Relaxed structures from a DFT study of the etch step (*Ge)(*GeH)2GeH + H2O(g) → (*GeH)2GeH(OH) + *GeH (H2O breaking the Ge-Ge back bond) on Ge(110), with one H on each top Ge atom

They can include metastable forms, forms that only their symmetry keeps from distorting, and reference structures, such as a clean host or a free molecule. Many lattices were held, and may come from another functional. Learned potentials proposed many of the starting structures, and made any amorphous part.

A slab (60 Ge, 26 H and 1 O atoms), relaxed in r2SCAN+rVV10 with the first 24 atoms held:
87
Lattice="11.9997 0 0 0 11.3135 0 0 0 25" pbc="T T F"
H 2 0.518 6
H 6 0.518 6
H 10 0.518 6
H 0 3.724 6
H 4 3.724 6
H 8 3.724 6
H 2 6.175 6
H 6 6.175 6
H 10 6.175 6
H 0 9.381 6
H 4 9.381 6
H 8 9.381 6
Ge 2 1.414 7.253
Ge 6 1.414 7.253
Ge 10 1.414 7.253
Ge 0 2.828 7.253
Ge 4 2.828 7.253
Ge 8 2.828 7.253
Ge 2 7.071 7.253
Ge 6 7.071 7.253
Ge 10 7.071 7.253
Ge 0 8.485 7.253
Ge 4 8.485 7.253
Ge 8 8.485 7.253
Ge 2.003 0.003 9.241
Ge 5.998 0.006 9.249
Ge 9.995 0.001 9.239
Ge 0 4.238 9.238
Ge 3.998 4.242 9.242
Ge 7.999 4.242 9.239
Ge 1.995 5.655 9.238
Ge 5.999 5.651 9.232
Ge 10.004 5.655 9.238
Ge 0 9.906 9.239
Ge 4.001 9.898 9.237
Ge 7.995 9.899 9.235
Ge 2.004 1.417 11.243
Ge 9.994 1.417 11.238
Ge 4.015 2.816 11.234
Ge 7.98 2.812 11.226
Ge 11.998 2.827 11.239
Ge 1.992 7.072 11.232
Ge 5.998 7.076 11.213
Ge 10.009 7.078 11.229
Ge 0.002 8.505 11.245
Ge 3.993 8.482 11.229
Ge 8.003 8.483 11.225
Ge 5.995 1.372 11.285
Ge 11.998 4.239 13.24
Ge 4.011 4.26 13.21
Ge 7.993 4.272 13.189
Ge 1.996 5.663 13.235
Ge 5.998 5.686 13.223
Ge 10.005 5.675 13.233
Ge 0 9.933 13.242
Ge 4.079 9.916 13.196
Ge 7.913 9.928 13.184
Ge 2.047 11.292 13.224
Ge 9.953 11.292 13.218
Ge 5.992 0.132 13.398
Ge 2.033 1.395 15.216
Ge 9.979 1.406 15.201
Ge 0.01 2.783 15.209
Ge 1.991 7.102 15.207
Ge 5.987 7.099 15.21
Ge 9.997 7.114 15.212
Ge 3.988 8.489 15.179
Ge 7.988 8.49 15.159
Ge 11.997 8.495 15.206
Ge 3.847 3.042 15.322
Ge 8.177 3.065 15.297
H 5.972 0.291 15.399
Ge 6.024 2.479 16.302
H 8.659 4.121 16.334
O 5.984 0.511 16.446
H 3.382 4.101 16.363
H 3.999 9.387 16.446
H 7.972 9.409 16.426
H 2.049 0.525 16.498
H 9.933 0.535 16.486
H 0 3.668 16.483
H 1.978 6.22 16.481
H 6.004 6.168 16.455
H 10 6.234 16.486
H 0.002 9.385 16.475
H 6.805 0.119 16.791
H 6.04 2.704 17.829

A slab (60 Ge, 26 H and 1 O atoms), relaxed in r2SCAN+rVV10 with the first 24 atoms held:
87
Lattice="11.9997 0 0 0 11.3135 0 0 0 25" pbc="T T F"
H 2 0.518 6
H 6 0.518 6
H 10 0.518 6
H 0 3.724 6
H 4 3.724 6
H 8 3.724 6
H 2 6.175 6
H 6 6.175 6
H 10 6.175 6
H 0 9.381 6
H 4 9.381 6
H 8 9.381 6
Ge 2 1.414 7.253
Ge 6 1.414 7.253
Ge 10 1.414 7.253
Ge 0 2.828 7.253
Ge 4 2.828 7.253
Ge 8 2.828 7.253
Ge 2 7.071 7.253
Ge 6 7.071 7.253
Ge 10 7.071 7.253
Ge 0 8.485 7.253
Ge 4 8.485 7.253
Ge 8 8.485 7.253
Ge 2 0.003 9.241
Ge 10.001 0.002 9.239
Ge 0.001 4.241 9.24
Ge 3.996 4.246 9.244
Ge 8.002 4.246 9.243
Ge 1.996 5.66 9.24
Ge 5.999 5.654 9.235
Ge 10.004 5.659 9.24
Ge 0.001 9.9 9.24
Ge 3.995 9.896 9.239
Ge 8.004 9.897 9.238
Ge 5.999 11.305 9.217
Ge 1.999 1.418 11.24
Ge 5.997 1.415 11.186
Ge 10 1.42 11.235
Ge 0 2.839 11.247
Ge 3.999 2.83 11.244
Ge 7.995 2.829 11.242
Ge 1.994 7.063 11.245
Ge 5.997 7.067 11.229
Ge 10.008 7.064 11.243
Ge 0.002 8.497 11.247
Ge 3.995 8.481 11.237
Ge 8.004 8.474 11.23
Ge 5.999 11.278 13.127
Ge 2.019 0.012 13.242
Ge 9.985 0.008 13.23
Ge 7.984 4.237 13.248
Ge 2.006 5.649 13.249
Ge 5.998 5.667 13.234
Ge 9.995 5.652 13.247
Ge 0.003 9.926 13.243
Ge 3.999 9.89 13.233
Ge 8 9.892 13.217
Ge 0.001 4.234 13.26
Ge 4.015 4.23 13.256
H 6.013 0.912 14.334
Ge 2.037 1.412 15.243
Ge 9.971 1.416 15.222
Ge 0.005 2.776 15.227
Ge 2 7.102 15.214
Ge 5.994 7.091 15.215
Ge 10.004 7.107 15.213
Ge 0.003 8.492 15.21
Ge 4.002 8.486 15.229
Ge 7.992 8.48 15.206
Ge 3.896 2.998 15.373
Ge 8.106 2.998 15.357
H 8.628 4.079 16.347
Ge 6 2.316 16.437
H 3.383 4.089 16.354
H 2.022 0.492 16.487
H 9.972 0.494 16.469
H 11.992 3.679 16.487
H 1.976 6.22 16.486
H 6.008 6.169 16.464
H 10.015 6.227 16.486
H 0.003 9.385 16.476
H 4.008 9.398 16.477
H 7.994 9.397 16.459
O 5.882 0.546 16.77
H 6.74 0.167 16.995
H 6.024 2.995 17.828

A slab (60 Ge, 26 H and 1 O atoms), relaxed in r2SCAN+rVV10 with the first 24 atoms held:
87
Lattice="11.9997 0 0 0 11.3135 0 0 0 25" pbc="T T F"
H 2 0.518 6
H 6 0.518 6
H 10 0.518 6
H 0 3.724 6
H 4 3.724 6
H 8 3.724 6
H 2 6.175 6
H 6 6.175 6
H 10 6.175 6
H 0 9.381 6
H 4 9.381 6
H 8 9.381 6
Ge 2 1.414 7.253
Ge 6 1.414 7.253
Ge 10 1.414 7.253
Ge 0 2.828 7.253
Ge 4 2.828 7.253
Ge 8 2.828 7.253
Ge 2 7.071 7.253
Ge 6 7.071 7.253
Ge 10 7.071 7.253
Ge 0 8.485 7.253
Ge 4 8.485 7.253
Ge 8 8.485 7.253
Ge 1.997 0 9.239
Ge 5.998 0.001 9.237
Ge 9.997 0.002 9.238
Ge 3.997 4.245 9.237
Ge 7.996 4.243 9.241
Ge 11.996 4.243 9.24
Ge 1.995 5.656 9.236
Ge 5.997 5.657 9.238
Ge 9.995 5.657 9.238
Ge 3.999 9.9 9.239
Ge 7.998 9.9 9.239
Ge 11.996 9.899 9.24
Ge 1.993 1.415 11.235
Ge 5.992 1.418 11.231
Ge 9.991 1.416 11.233
Ge 3.991 2.836 11.238
Ge 7.991 2.835 11.245
Ge 11.992 2.833 11.24
Ge 1.992 7.07 11.233
Ge 5.996 7.066 11.239
Ge 9.99 7.066 11.239
Ge 3.994 8.485 11.237
Ge 7.992 8.489 11.239
Ge 11.99 8.486 11.238
Ge 1.997 0.001 13.231
Ge 5.991 0.01 13.228
Ge 9.999 0.005 13.228
Ge 11.994 4.245 13.239
Ge 3.995 4.251 13.235
Ge 1.993 5.663 13.233
Ge 6.003 5.655 13.242
Ge 9.986 5.652 13.239
Ge 3.998 9.9 13.234
Ge 7.993 9.911 13.231
Ge 11.996 9.899 13.235
Ge 7.994 4.221 13.265
Ge 1.995 1.427 15.21
Ge 5.983 1.427 15.207
Ge 10.005 1.413 15.219
Ge 3.99 2.819 15.209
Ge 11.995 2.813 15.214
Ge 1.997 7.09 15.212
Ge 5.997 7.09 15.218
Ge 9.997 7.088 15.213
Ge 3.997 8.477 15.215
Ge 7.997 8.478 15.207
Ge 11.996 8.475 15.216
Ge 7.998 2.79 15.257
H 5.932 0.492 16.435
H 10.06 0.473 16.447
H 2.006 0.523 16.468
H 3.999 3.715 16.473
H 7.994 3.709 16.498
H 11.997 3.713 16.474
H 2.001 6.183 16.468
H 6.004 6.19 16.479
H 9.99 6.189 16.474
H 3.997 9.381 16.474
H 8 9.386 16.47
H 11.996 9.378 16.475
H 8.141 0.206 17.86
O 8.074 1.063 18.295
H 7.172 1.086 18.63

A slab (60 Ge, 26 H and 1 O atoms), relaxed in r2SCAN+rVV10 with the first 24 atoms held:
87
Lattice="11.9997 0 0 0 11.3135 0 0 0 25" pbc="T T F"
H 2 0.518 6
H 6 0.518 6
H 10 0.518 6
H 0 3.724 6
H 4 3.724 6
H 8 3.724 6
H 2 6.175 6
H 6 6.175 6
H 10 6.175 6
H 0 9.381 6
H 4 9.381 6
H 8 9.381 6
Ge 2 1.414 7.253
Ge 6 1.414 7.253
Ge 10 1.414 7.253
Ge 0 2.828 7.253
Ge 4 2.828 7.253
Ge 8 2.828 7.253
Ge 2 7.071 7.253
Ge 6 7.071 7.253
Ge 10 7.071 7.253
Ge 0 8.485 7.253
Ge 4 8.485 7.253
Ge 8 8.485 7.253
Ge 1.997 0.001 9.238
Ge 5.998 0.001 9.238
Ge 9.998 0.001 9.238
Ge 3.999 4.243 9.24
Ge 7.998 4.243 9.241
Ge 11.998 4.243 9.238
Ge 1.998 5.656 9.237
Ge 5.999 5.657 9.239
Ge 9.998 5.657 9.238
Ge 3.998 9.901 9.238
Ge 7.998 9.901 9.237
Ge 11.998 9.898 9.242
Ge 1.994 1.415 11.236
Ge 5.994 1.412 11.237
Ge 9.993 1.415 11.234
Ge 3.995 2.834 11.242
Ge 7.992 2.833 11.242
Ge 11.994 2.832 11.237
Ge 1.995 7.065 11.236
Ge 5.994 7.068 11.239
Ge 9.995 7.067 11.235
Ge 3.993 8.487 11.236
Ge 7.994 8.486 11.234
Ge 11.995 8.485 11.241
Ge 1.994 0.003 13.234
Ge 5.989 -0.001 13.233
Ge 9.997 0.004 13.233
Ge 3.999 4.24 13.247
Ge 7.993 4.238 13.249
Ge 11.996 4.237 13.24
Ge 9.996 5.65 13.232
Ge 1.997 5.653 13.236
Ge 5.997 5.661 13.245
Ge 3.992 9.9 13.232
Ge 7.994 9.907 13.225
Ge 11.995 9.899 13.239
Ge 1.998 1.423 15.218
Ge 5.992 1.406 15.219
Ge 9.997 1.424 15.215
Ge 4.002 2.804 15.222
Ge 7.988 2.798 15.221
Ge 11.997 2.81 15.219
Ge 2 7.083 15.21
Ge 5.992 7.102 15.22
Ge 10.007 7.077 15.208
Ge 0.002 8.47 15.217
Ge 3.988 8.484 15.217
Ge 8.011 8.468 15.191
H 8.053 9.39 16.446
H 1.995 0.512 16.47
H 5.987 0.496 16.463
H 10.002 0.509 16.465
H 4.006 3.706 16.481
H 7.987 3.699 16.481
H 11.995 3.716 16.475
H 2.002 6.178 16.468
H 6.004 6.205 16.485
H 9.996 6.173 16.466
H 3.98 9.392 16.469
H 11.998 9.371 16.477
H 6.688 9.452 17.822
O 6.005 9.682 18.464
H 5.654 8.835 18.754

A slab (60 Ge, 26 H and 1 O atoms), relaxed in r2SCAN+rVV10 with the first 24 atoms held:
87
Lattice="11.9997 0 0 0 11.3135 0 0 0 25" pbc="T T F"
H 2 0.518 6
H 6 0.518 6
H 10 0.518 6
H 0 3.724 6
H 4 3.724 6
H 8 3.724 6
H 2 6.175 6
H 6 6.175 6
H 10 6.175 6
H 0 9.381 6
H 4 9.381 6
H 8 9.381 6
Ge 2 1.414 7.253
Ge 6 1.414 7.253
Ge 10 1.414 7.253
Ge 0 2.828 7.253
Ge 4 2.828 7.253
Ge 8 2.828 7.253
Ge 2 7.071 7.253
Ge 6 7.071 7.253
Ge 10 7.071 7.253
Ge 0 8.485 7.253
Ge 4 8.485 7.253
Ge 8 8.485 7.253
Ge 1.999 0.001 9.24
Ge 10 0.002 9.24
Ge 3.996 4.246 9.243
Ge 8 4.245 9.243
Ge 11.998 4.243 9.24
Ge 1.996 5.66 9.24
Ge 5.998 5.657 9.238
Ge 10 5.659 9.24
Ge -0.001 9.898 9.242
Ge 3.995 9.895 9.24
Ge 8.005 9.896 9.24
Ge 6 11.3 9.211
Ge 2.002 1.416 11.238
Ge 6.001 1.406 11.179
Ge 10 1.417 11.237
Ge 0.001 2.835 11.244
Ge 4.007 2.826 11.241
Ge 7.995 2.825 11.239
Ge 1.994 7.063 11.245
Ge 5.998 7.071 11.234
Ge 10.002 7.064 11.243
Ge 3.994 8.483 11.243
Ge 8.002 8.484 11.242
Ge 11.998 8.493 11.248
Ge 5.998 11.279 13.128
Ge 2.01 0.01 13.241
Ge 9.982 0.011 13.239
Ge 4.02 4.232 13.249
Ge 7.982 4.23 13.247
Ge 2.007 5.643 13.243
Ge 9.993 5.645 13.242
Ge 6.002 5.669 13.238
Ge 3.995 9.894 13.242
Ge 7.999 9.894 13.241
Ge 11.995 9.92 13.245
Ge 0 4.232 13.254
H 6 0.972 14.288
Ge 2.025 1.417 15.234
Ge 9.97 1.415 15.235
Ge 11.997 2.784 15.227
Ge 1.997 7.091 15.211
Ge 5.999 7.09 15.223
Ge 9.998 7.09 15.213
Ge 3.999 8.477 15.229
Ge 7.997 8.479 15.23
Ge 11.996 8.479 15.208
Ge 3.901 2.984 15.353
Ge 8.097 2.984 15.354
Ge 5.999 2.216 16.379
H 3.423 4.066 16.363
H 8.576 4.068 16.363
H 2.017 0.502 16.484
H 9.981 0.498 16.483
H 11.997 3.692 16.483
H 1.977 6.207 16.482
H 5.998 6.164 16.469
H 10.02 6.205 16.483
H 3.991 9.382 16.485
H 8.007 9.383 16.486
H 11.998 9.371 16.475
O 6.006 0.416 16.591
H 5.983 0.203 17.531
H 5.998 2.755 17.833

A slab (60 Ge, 26 H and 1 O atoms), relaxed in r2SCAN+rVV10 with the first 24 atoms held:
87
Lattice="11.9997 0 0 0 11.3135 0 0 0 25" pbc="T T F"
H 2 0.518 6
H 6 0.518 6
H 10 0.518 6
H 0 3.724 6
H 4 3.724 6
H 8 3.724 6
H 2 6.175 6
H 6 6.175 6
H 10 6.175 6
H 0 9.381 6
H 4 9.381 6
H 8 9.381 6
Ge 2 1.414 7.253
Ge 6 1.414 7.253
Ge 10 1.414 7.253
Ge 0 2.828 7.253
Ge 4 2.828 7.253
Ge 8 2.828 7.253
Ge 2 7.071 7.253
Ge 6 7.071 7.253
Ge 10 7.071 7.253
Ge 0 8.485 7.253
Ge 4 8.485 7.253
Ge 8 8.485 7.253
Ge 1.998 0.002 9.241
Ge 10.001 0.003 9.24
Ge -0.001 4.241 9.24
Ge 3.997 4.247 9.243
Ge 8.001 4.245 9.242
Ge 1.994 5.659 9.24
Ge 5.999 5.656 9.236
Ge 10.003 5.658 9.239
Ge -0.001 9.899 9.241
Ge 3.994 9.897 9.239
Ge 8.005 9.898 9.238
Ge 6 11.303 9.218
Ge 2 1.416 11.239
Ge 5.999 1.42 11.186
Ge 10 1.417 11.238
Ge 0 2.837 11.247
Ge 3.999 2.832 11.243
Ge 7.999 2.831 11.244
Ge 1.99 7.063 11.244
Ge 6 7.07 11.229
Ge 10.01 7.062 11.243
Ge 0 8.5 11.25
Ge 3.993 8.475 11.231
Ge 8.008 8.475 11.228
Ge 6.001 11.254 13.11
Ge 2.017 0.016 13.245
Ge 9.983 0.016 13.243
Ge 7.986 4.236 13.249
Ge 9.996 5.649 13.246
Ge 2.003 5.65 13.246
Ge 6 5.664 13.228
Ge 0 9.928 13.247
Ge 3.99 9.88 13.229
Ge 8.012 9.879 13.225
Ge 0 4.231 13.262
Ge 4.014 4.236 13.25
H 6.003 0.9 14.324
Ge 2.038 1.422 15.241
Ge 9.963 1.42 15.241
Ge 0 2.776 15.232
Ge 1.99 7.099 15.216
Ge 5.998 7.081 15.212
Ge 10.004 7.095 15.218
Ge 4 8.472 15.222
Ge 7.996 8.471 15.219
Ge 11.996 8.492 15.213
Ge 3.899 3.008 15.364
Ge 8.101 3.005 15.362
H 5.984 0.008 16.114
H 3.374 4.097 16.343
H 8.624 4.095 16.341
Ge 6 2.311 16.444
H 2.032 0.499 16.484
H 9.969 0.496 16.483
H 0 3.685 16.486
H 1.974 6.217 16.487
H 5.998 6.16 16.46
H 10.023 6.214 16.49
H 4.017 9.397 16.465
H 7.982 9.395 16.462
H 11.997 9.384 16.479
O 5.997 0.573 16.895
H 6.003 2.955 17.842

A slab (60 Ge, 26 H and 1 O atoms), relaxed in r2SCAN+rVV10 with the first 24 atoms held:
87
Lattice="11.9997 0 0 0 11.3135 0 0 0 25" pbc="T T F"
H 2 0.518 6
H 6 0.518 6
H 10 0.518 6
H 0 3.724 6
H 4 3.724 6
H 8 3.724 6
H 2 6.175 6
H 6 6.175 6
H 10 6.175 6
H 0 9.381 6
H 4 9.381 6
H 8 9.381 6
Ge 2 1.414 7.253
Ge 6 1.414 7.253
Ge 10 1.414 7.253
Ge 0 2.828 7.253
Ge 4 2.828 7.253
Ge 8 2.828 7.253
Ge 2 7.071 7.253
Ge 6 7.071 7.253
Ge 10 7.071 7.253
Ge 0 8.485 7.253
Ge 4 8.485 7.253
Ge 8 8.485 7.253
Ge 1.999 0.002 9.24
Ge 10 0.002 9.24
Ge -0.001 4.242 9.241
Ge 3.997 4.247 9.243
Ge 8.001 4.246 9.243
Ge 1.996 5.66 9.241
Ge 6 5.658 9.238
Ge 10.002 5.66 9.241
Ge 0 9.9 9.241
Ge 3.995 9.895 9.24
Ge 8.005 9.896 9.241
Ge 6 11.302 9.213
Ge 2.002 1.417 11.238
Ge 6 1.406 11.184
Ge 9.998 1.416 11.238
Ge -0.001 2.834 11.245
Ge 4.005 2.827 11.239
Ge 7.995 2.826 11.241
Ge 1.994 7.065 11.245
Ge 6 7.072 11.233
Ge 10.005 7.066 11.244
Ge 0 8.498 11.249
Ge 3.996 8.484 11.242
Ge 8.004 8.485 11.243
Ge 6 11.281 13.134
Ge 2.018 0.013 13.241
Ge 9.983 0.011 13.24
Ge 4.018 4.233 13.247
Ge 7.983 4.234 13.247
Ge 2.006 5.645 13.243
Ge 9.995 5.646 13.242
Ge 6 5.668 13.234
Ge 0.001 9.925 13.245
Ge 4.001 9.893 13.241
Ge 8 9.893 13.244
Ge 0 4.231 13.256
H 5.999 0.963 14.303
Ge 2.032 1.419 15.235
Ge 9.967 1.42 15.233
Ge 0 2.781 15.227
Ge 1.999 7.092 15.211
Ge 5.999 7.087 15.218
Ge 10.003 7.091 15.211
Ge 0 8.481 15.205
Ge 4.002 8.477 15.227
Ge 7.999 8.473 15.228
Ge 3.897 2.996 15.358
Ge 8.098 2.996 15.357
Ge 5.996 2.243 16.393
H 3.407 4.081 16.358
H 8.592 4.081 16.357
H 2.025 0.501 16.481
H 9.976 0.499 16.479
H -0.001 3.689 16.484
H 1.977 6.208 16.482
H 5.997 6.161 16.464
H 10.028 6.208 16.483
H 0.001 9.372 16.473
H 4 9.38 16.483
H 8.006 9.375 16.485
O 5.978 0.444 16.605
H 6.097 0.227 17.537
H 6.003 2.791 17.843

A slab (60 Ge, 26 H and 1 O atoms), relaxed in r2SCAN+rVV10 with the first 24 atoms held:
87
Lattice="11.9997 0 0 0 11.3135 0 0 0 25" pbc="T T F"
H 2 0.518 6
H 6 0.518 6
H 10 0.518 6
H 0 3.724 6
H 4 3.724 6
H 8 3.724 6
H 2 6.175 6
H 6 6.175 6
H 10 6.175 6
H 0 9.381 6
H 4 9.381 6
H 8 9.381 6
Ge 2 1.414 7.253
Ge 6 1.414 7.253
Ge 10 1.414 7.253
Ge 0 2.828 7.253
Ge 4 2.828 7.253
Ge 8 2.828 7.253
Ge 2 7.071 7.253
Ge 6 7.071 7.253
Ge 10 7.071 7.253
Ge 0 8.485 7.253
Ge 4 8.485 7.253
Ge 8 8.485 7.253
Ge 2 0.001 9.239
Ge 10.002 0.003 9.241
Ge 0 4.238 9.241
Ge 3.997 4.243 9.244
Ge 8.001 4.243 9.244
Ge 1.995 5.658 9.24
Ge 5.999 5.653 9.235
Ge 10.003 5.656 9.24
Ge 0.001 9.9 9.24
Ge 3.998 9.897 9.238
Ge 8.006 9.897 9.239
Ge 6.002 11.304 9.222
Ge 2.001 1.411 11.241
Ge 6 1.415 11.199
Ge 10.001 1.415 11.24
Ge 0.001 2.834 11.248
Ge 3.999 2.828 11.244
Ge 8 2.828 11.245
Ge 1.989 7.062 11.244
Ge 6 7.065 11.23
Ge 10.009 7.061 11.244
Ge -0.001 8.5 11.248
Ge 3.993 8.473 11.23
Ge 8.007 8.473 11.23
Ge 6.001 11.249 13.127
Ge 2.02 0.011 13.246
Ge 9.985 0.013 13.244
Ge 2.006 5.649 13.247
Ge 9.998 5.649 13.247
Ge 6.002 5.659 13.229
Ge 0.002 9.925 13.247
Ge 3.991 9.874 13.23
Ge 8.013 9.875 13.228
Ge 0.002 4.23 13.262
Ge 4.015 4.233 13.25
Ge 7.989 4.233 13.251
H 6.002 0.879 14.355
Ge 2.042 1.42 15.241
Ge 9.964 1.419 15.24
Ge 0.003 2.774 15.23
Ge 1.995 7.093 15.22
Ge 6.003 7.074 15.214
Ge 10.011 7.095 15.22
Ge 0.004 8.49 15.213
Ge 4.005 8.465 15.223
Ge 8 8.466 15.223
Ge 3.9 3.008 15.368
Ge 8.107 3.009 15.368
H 6.015 0.033 16.214
H 3.362 4.099 16.337
H 8.646 4.101 16.336
H 2.033 0.497 16.484
H 9.973 0.496 16.482
Ge 6.004 2.347 16.472
H 0.003 3.683 16.484
H 1.975 6.211 16.491
H 6.002 6.152 16.462
H 10.031 6.214 16.491
H 0.005 9.385 16.477
H 4.023 9.393 16.464
H 7.982 9.393 16.465
O 6.007 0.624 16.975
H 6.003 3.036 17.848
